Relaxed structures from a DFT study of amorphous PdSi; melt-quenched

They can include metastable forms, forms that only their symmetry keeps from distorting, and reference structures, such as a clean host or a free molecule. Many lattices were held, and may come from another functional. Learned potentials proposed many of the starting structures, and made any amorphous part.

A cell of the glass (70 Pd and 70 Si atoms), relaxed in PBEsol with its volume free:
140
Lattice="12.7623 0 0 0 12.7623 0 0 0 12.7623" pbc="T T T"
Pd 1.002 5.596 0.034
Si 12.221 7.5 0.042
Pd 5.069 3.085 0.182
Pd 8.929 1.448 0.449
Si 7.477 3.405 0.41
Si 5.229 5.497 0.513
Si 2.618 3.802 0.615
Pd 5.717 11.546 0.703
Si 5.78 9.019 0.798
Si 8.612 7.315 0.896
Pd 1.602 8.291 1.044
Pd 9.202 9.694 0.969
Si 8.233 11.971 1.126
Si 2.114 0.004 1.288
Si 3.144 10.27 1.358
Si 11.239 11.331 1.361
Si 10.786 2.419 1.559
Si 10.757 6.49 1.621
Si 12.296 4.642 1.947
Si 7.68 5.404 2
Pd 4.253 7.537 2.034
Pd 3.601 1.693 2.07
Pd 12.56 0.856 2.171
Si 2.111 6.177 2.245
Pd 11.648 8.901 2.166
Pd 0.934 10.877 2.206
Si 1.304 2.834 2.389
Si 6.055 2.463 2.452
Pd 4.048 4.696 2.455
Pd 7.138 8.314 2.572
Si 5.345 0.028 2.717
Pd 9.866 0.129 2.717
Pd 8.466 3.183 2.685
Pd 4.91 10.168 3.023
Pd 7.705 10.985 3.222
Si 5.933 6.266 3.31
Si 9.457 9.239 3.376
Si 0.333 7.583 3.522
Pd 11.238 3.231 3.787
Pd 10.581 7.123 3.948
Si 11.788 11.192 3.873
Pd 7.29 0.848 3.989
Si 9.31 5.082 4.033
Pd 0.746 5.206 4.01
Si 3.277 8.283 4.185
Si 3.244 0.847 4.258
Si 3.043 10.901 4.305
Si 5.207 3.546 4.363
Si 0.544 1.884 4.501
Si 9.376 1.877 4.538
Pd 2.666 3.185 4.472
Pd 1.155 12.336 4.504
Pd 1.033 9.545 4.614
Si 6.663 9.276 4.676
Pd 3.308 5.923 4.85
Pd 8.013 7.217 5.003
Pd 11.371 0.596 5.138
Pd 9.814 10.956 5.208
Pd 5.072 12.234 5.172
Si 11.405 5.231 5.381
Pd 5.975 5.453 5.565
Si 7.398 11.547 5.597
Pd 7.1 2.879 5.919
Si 9.876 8.636 5.873
Pd 4.657 9.505 5.877
Pd 12.222 7.592 6.013
Pd 4.484 2.008 6.183
Pd 0.178 3.541 6.223
Si 8.232 5.003 6.202
Pd 10.025 3.281 6.387
Si 1.318 5.83 6.405
Pd 8.861 0.647 6.526
Pd 2.387 8.035 6.514
Si 6.022 7.631 6.611
Si 1.122 0.235 6.749
Si 3.335 4.109 6.656
Pd 2.515 10.961 6.776
Si 6.405 0.689 6.945
Pd 7.73 9.427 6.858
Si 0.532 9.491 7.042
Si 10.977 11.855 7.155
Si 3.64 0.225 7.489
Pd 4.312 6.141 7.601
Si 5.729 3.926 7.664
Pd 2.083 2.205 7.762
Pd 11.327 5.367 7.783
Pd 12.062 1.233 7.877
Si 8.772 11.264 7.97
Si 10.842 7.779 8.051
Si 8.885 6.006 8.204
Si 4.422 10.257 8.18
Si 9.767 1.901 8.412
Pd 0.534 7.323 8.512
Pd 0.23 11.383 8.458
Si 0.019 3.475 8.686
Pd 2.034 4.83 8.66
Si 2.922 7.631 8.852
Pd 5.734 8.253 8.916
Si 5.698 12.132 8.943
Pd 7.848 0.509 9.086
Pd 8.808 8.293 9.126
Si 9.807 4.064 9.298
Pd 10.589 10.499 9.432
Pd 7.311 4.41 9.586
Si 2.426 11.473 9.599
Si 5.078 5.823 9.796
Pd 3.907 0.671 9.855
Si 0.174 9.398 9.873
Si 2.755 2.863 10.017
Pd 7.416 10.632 9.967
Si 5.212 3.14 10.098
Si 7.281 6.755 10.069
Pd 1.117 0.74 10.199
Pd 3.515 9.389 10.339
Pd 11.548 2.228 10.393
Si 11.695 12.504 10.435
Pd 11.877 5.011 10.529
Si 1.234 6.16 10.47
Pd 11.233 7.736 10.529
Si 9.394 1.237 10.849
Pd 7.021 2.044 11.228
Pd 3.447 4.857 11.275
Si 9.546 9.397 11.284
Si 5.546 10.09 11.403
Si 7.327 12.38 11.643
Pd 9.56 3.711 11.725
Pd 4.951 7.333 11.842
Si 2.631 7.518 11.788
Pd 7.473 8.43 11.776
Si 10.04 6.102 11.93
Si 1.501 9.912 11.873
Pd 9.808 11.81 11.907
Pd 3.294 11.579 12.024
Si 5.05 0.744 12.091
Pd 2.732 1.716 12.196
Pd 7.536 5.634 12.223
Pd 11.775 9.767 12.25
Si 0.353 1.702 12.491
Si 11.92 3.694 12.515
Pd 0.233 12.107 12.563

A cell of the glass (70 Pd and 70 Si atoms), relaxed in PBEsol with its volume free:
140
Lattice="12.764 0 0 0 12.764 0 0 0 12.764" pbc="T T T"
Si 1.699 11.214 0.08
Pd 9.397 6.171 0.291
Pd 1.824 2.849 0.64
Si 2.386 7.924 0.632
Si 12.048 8.503 0.679
Pd 3.732 9.995 0.711
Si 7.441 3.969 0.905
Si 6.769 6.36 0.962
Pd 9.928 3.357 1.056
Pd 4.326 6.335 1.098
Si 10.369 12.03 1.055
Si 12.086 2.141 1.167
Pd 4.361 1.512 1.441
Si 3.942 3.939 1.448
Si 6.85 0.738 1.549
Pd 12.122 6.209 1.501
Pd 12.521 10.728 1.588
Si 10.149 9.747 1.719
Pd 8.181 8.313 1.755
Si 6.043 9.504 1.767
Pd 1.782 0.249 1.888
Pd 7.949 11.241 1.912
Pd 1.937 5.384 2.109
Pd 5.221 11.859 2.182
Si 0.442 3.66 2.642
Si 1.029 7.736 2.592
Si 10.158 6.862 2.719
Si 2.182 10.756 2.713
Pd 11.637 0.368 2.835
Pd 7.856 2.472 2.829
Pd 8.379 5.196 2.801
Si 9.157 0.379 3.037
Pd 5.946 7.322 3.123
Si 5.429 2.869 3.226
Si 3.505 7.411 3.243
Pd 2.532 2.647 3.44
Pd 11.053 4.435 3.375
Pd 4.279 9.709 3.489
Si 3.576 0.119 3.705
Pd 4.162 4.998 3.695
Si 0.915 0.895 4.002
Pd 9.876 8.931 4.014
Pd 0.513 9.614 4.005
Si 11.185 10.968 3.992
Si 6.354 11.141 4.097
Pd 12.047 7.126 4.246
Si 8.084 7.228 4.172
Si 6.408 5.167 4.277
Si 11.04 2.143 4.352
Si 9.127 3.869 4.745
Pd 2.006 6.351 4.835
Pd 8.69 11.392 4.752
Pd 0.44 3.131 5.245
Pd 2.618 11.053 5.244
Pd 4.573 1.791 5.254
Si 6.785 2.859 5.254
Pd 6.884 9.088 5.272
Pd 8.712 1.408 5.423
Si 2.95 3.844 5.496
Si 11.816 5.146 5.493
Pd 4.258 8.047 5.632
Pd 12.647 12.035 5.569
Si 1.819 8.635 5.77
Si 6.47 12.707 5.83
Pd 2.137 0.933 6.136
Si 11.122 8.363 6.136
Si 4.82 10.543 6.083
Si 10.285 12.302 6.347
Pd 7.564 5.006 6.352
Pd 8.884 7.517 6.422
Pd 4.784 5.327 6.494
Si 8.723 9.931 6.7
Pd 11.069 1.796 6.783
Pd 0.224 6.836 6.917
Si 6.462 7.149 6.853
Si 9.886 5.33 6.957
Si 2.342 5.532 7.184
Si 11.871 10.405 7.178
Pd 6.487 1.803 7.411
Si 0.552 2.158 7.505
Si 1.792 11.743 7.485
Si 4.087 1.145 7.631
Pd 12.139 4.307 7.696
Pd 3.009 9.671 7.788
Si 8.896 2.089 7.898
Si 3.944 7.235 7.892
Si 0.697 8.929 7.94
Pd 5.756 9.141 7.915
Pd 5.566 11.961 7.966
Si 6.086 4.143 8.185
Pd 12.481 12.692 8.324
Pd 10.572 7.129 8.634
Si 7.547 10.826 8.593
Pd 10.054 11.148 8.561
Si 1.637 3.975 8.777
Pd 8.549 4.458 8.85
Pd 7.721 7.521 9.049
Pd 2.12 1.583 9.189
Si 10.655 3.479 9.322
Si 0.076 6.804 9.292
Pd 8.173 0.307 9.438
Si 10.548 0.968 9.397
Pd 4.414 5.363 9.417
Pd 4.815 2.449 9.661
Si 3.972 12.672 9.81
Si 7.224 2.457 9.874
Si 1.764 9.011 9.989
Pd 1.838 11.432 9.979
Pd 4.011 8.091 10.128
Si 10.797 9.322 10.085
Si 6.668 5.658 10.284
Si 6.293 9.18 10.256
Pd 12.608 4.685 10.426
Si 12.038 11.622 10.415
Si 9.214 6.261 10.565
Pd 8.542 10.183 10.77
Pd 6.036 11.644 10.752
Pd 2.501 3.951 10.978
Si 3.888 10.335 11.056
Si 0.701 2.116 11.219
Pd 1.471 7.004 11.293
Pd 11.401 7.246 11.344
Pd 11.088 2.448 11.45
Pd 8.345 3.92 11.46
Pd 10.003 12.514 11.525
Si 3.657 6.106 11.568
Pd 0.17 9.765 11.619
Pd 7.409 7.703 11.798
Pd 2.516 0.563 11.851
Pd 6.376 1.551 11.995
Si 4.04 2.419 11.98
Pd 5.507 4.356 12.201
Si 11.231 4.773 12.413
Si 5.091 8.2 12.448
Si 9.582 8.652 12.377
Si 7.791 12.017 12.36
Si 8.866 1.684 12.451
Pd 12.549 0.157 12.554
Si 4.642 12.363 12.61
Si 0.981 5.028 12.675

A cell of the glass (70 Pd and 70 Si atoms), relaxed in PBEsol with its volume free:
140
Lattice="12.7615 0 0 0 12.7615 0 0 0 12.7615" pbc="T T T"
Pd 1.943 2.283 0.039
Pd 10.123 9.933 0.018
Si 3.533 4.144 0.079
Si 8.428 8.312 0.228
Si 9.847 2.105 0.664
Si 7.292 5.917 0.7
Pd 9.426 12.578 0.654
Pd 12.078 1.204 0.87
Pd 4.607 2.091 1.004
Pd 7.412 2.086 0.997
Si 2.533 6.215 0.975
Si 12.251 11.483 1.028
Si 2.946 0.187 1.095
Pd 1.788 10.671 1.228
Pd 0.344 5.2 1.264
Pd 9.666 6.272 1.446
Si 11.197 8.202 1.383
Pd 6.373 8.205 1.528
Pd 0.777 8.101 1.723
Si 5.906 11.236 1.677
Pd 3.572 8.309 1.825
Si 6.081 4.123 1.947
Pd 8.172 10.335 1.948
Si 0.095 2.994 2.233
Si 9.19 3.939 2.246
Pd 2.536 3.733 2.362
Si 10.561 10.559 2.439
Si 3.811 10.544 2.617
Si 6.027 1.379 2.994
Si 9.152 12.652 3.023
Si 3.457 1.618 3.075
Pd 10.504 1.96 3.097
Pd 7.482 6.146 3.144
Si 12.582 0.326 3.174
Pd 11.246 4.734 3.256
Si 4.397 4.889 3.381
Pd 2.364 6.339 3.45
Si 12.724 6.61 3.426
Si 5.152 7.147 3.375
Pd 2.186 12.271 3.421
Si 1.271 9.848 3.487
Pd 7.45 3.249 3.685
Si 9.823 7.206 3.707
Si 7.77 8.639 3.682
Pd 11.713 8.867 3.798
Pd 6.926 12.131 3.764
Pd 1.327 2.021 4.229
Si 3.27 8.552 4.32
Pd 10.969 11.772 4.496
Si 4.99 10.926 4.571
Pd 4.525 0.517 4.909
Si 12.079 3.104 4.869
Si 2.107 4.315 4.858
Pd 8.664 1.262 5.098
Si 6.981 5.002 5.266
Pd 1.085 8.08 5.34
Si 10.188 5.574 5.435
Si 5.743 2.58 5.462
Pd 6.447 7.291 5.469
Pd 6.941 9.957 5.547
Si 8.726 11.558 5.451
Pd 12.623 5.386 5.589
Pd 9.584 9.042 5.608
Pd 0.669 10.887 5.588
Pd 4.604 4.773 5.726
Si 2.054 0.194 5.776
Si 11.558 7.631 6.08
Pd 3.177 2.559 6.248
Si 4.706 8.942 6.176
Si 10.437 2.313 6.328
Pd 8.725 3.958 6.477
Pd 2.278 5.924 6.745
Si 11.165 10.691 6.654
Pd 4.042 11.258 6.748
Pd 6.703 12.584 6.746
Pd 8.761 6.732 7.197
Si 4.525 6.776 7.202
Pd 9.73 0.037 7.262
Si 7.262 2.186 7.355
Si 4.1 0.778 7.53
Si 2.125 10.01 7.544
Si 8.074 9.01 7.576
Pd 1.234 1.334 7.705
Pd 6.353 5.149 7.747
Si 1.017 7.797 7.762
Si 0.523 11.888 7.79
Si 0.055 4.872 7.945
Si 4.709 3.254 8.085
Si 2.279 3.803 8.129
Si 11.626 1.453 8.234
Pd 10.784 8.633 8.152
Si 8.152 11.309 8.306
Pd 10.676 3.799 8.481
Si 8.464 4.789 8.793
Pd 6.404 7.722 8.813
Si 5.664 11.875 8.818
Pd 4.371 9.727 8.965
Pd 11.217 11.402 8.961
Pd 2.757 12.057 9.106
Si 10.182 6.534 9.215
Pd 7.695 0.812 9.416
Pd 1.874 5.974 9.44
Si 3.86 7.415 9.422
Pd 0.419 2.967 9.634
Pd 6.474 3.232 9.728
Pd 4.744 1.048 9.906
Si 12.468 7.79 9.892
Pd 1.867 8.96 9.911
Si 6.701 9.86 9.876
Si 10.124 0.703 10.004
Si 2.345 1.491 10.147
Si 5.652 5.504 10.087
Si 0.628 11.091 10.166
Si 8.893 2.92 10.26
Pd 3.493 3.673 10.327
Pd 12.029 5.418 10.26
Pd 8.683 8.495 10.39
Si 10.797 9.654 10.483
Pd 8.849 11.373 10.655
Si 8.543 6.054 10.978
Si 3.85 10.563 11.174
Si 0.191 1.327 11.416
Pd 10.975 2.802 11.43
Pd 3.825 6.291 11.519
Pd 11.615 12.133 11.539
Si 1.245 4.499 11.566
Pd 6.478 7.207 11.596
Si 6.131 1.802 11.698
Pd 2.12 12.356 11.725
Pd 0.962 6.931 11.912
Pd 10.696 7.302 11.851
Pd 0.001 9.575 12.036
Si 7.417 12.57 12.19
Pd 5.873 4.213 12.293
Pd 6.665 10.159 12.261
Si 2.306 8.867 12.447
Pd 8.84 4.197 12.493
Si 4.711 8.555 12.473
Pd 4.91 12.356 12.476
Si 11.208 4.998 12.574
